Relaxed surfaces of Al8O18Ga3Ir (P21/m)

Miller indices refer to the conventional cell with roughly a = 12.0 Å, b = 8.9 Å, c = 5.7 Å, beta = 103.8°. A slab's termination, or an adsorbate's site, needn't be the most stable one. Unless it was free, the lattice is the bulk crystal's, which may come from another functional.

A (100) slab (16 Al, 6 Ga, 2 Ir and 36 O atoms), relaxed in r2SCAN:
60
Lattice="5.6887 0 0 0 8.9091 0 0 0 24.2338" pbc="T T F"
O 3.771 0.567 7.249
O 3.771 3.888 7.249
O 0.545 0.565 7.272
O 0.545 3.89 7.272
O 0.513 6.682 7.326
O 3.801 6.682 7.301
Ir 5.002 2.227 7.364
Al 4.998 5.261 7.587
Al 4.998 8.102 7.587
Ga 2.164 0.704 8.144
Ga 2.164 3.751 8.144
Ga 2.162 6.682 8.147
O 2.18 2.227 9.175
O 2.184 5.215 9.257
O 2.184 8.148 9.257
O 4.965 2.227 9.358
O 4.975 5.219 9.415
O 4.975 8.145 9.415
Al 5.005 0.73 10.332
Al 5.005 3.724 10.332
Al 4.998 6.682 10.399
Al 2.078 2.227 11.045
O 0.895 0.751 11.114
O 0.895 3.703 11.114
Al 2.067 5.206 11.086
Al 2.067 8.158 11.086
O 3.447 0.742 11.232
O 3.447 3.712 11.232
O 0.888 6.682 11.17
O 3.435 6.682 11.276
O 2.254 2.227 12.957
O 2.241 5.197 13.002
O 2.241 8.167 13.002
Al 3.622 0.751 13.148
O 4.801 2.227 13.063
Al 3.622 3.703 13.148
O 4.794 5.206 13.12
O 4.794 8.158 13.12
Al 3.611 6.682 13.189
Al 0.691 2.227 13.834
Al 0.683 5.185 13.901
Al 0.683 8.179 13.901
O 0.714 0.765 14.819
O 0.714 3.69 14.819
O 0.724 6.682 14.876
O 3.504 0.761 14.977
O 3.504 3.694 14.977
O 3.509 6.682 15.059
Ga 3.526 2.227 16.087
Ga 3.525 5.158 16.09
Ga 3.525 8.205 16.09
Al 0.691 0.807 16.646
Al 0.691 3.648 16.646
O 1.887 2.227 16.932
O 5.176 2.227 16.908
Ir 0.687 6.682 16.87
O 1.918 5.021 16.985
O 5.144 5.019 16.961
O 1.918 8.342 16.985
O 5.144 8.344 16.961
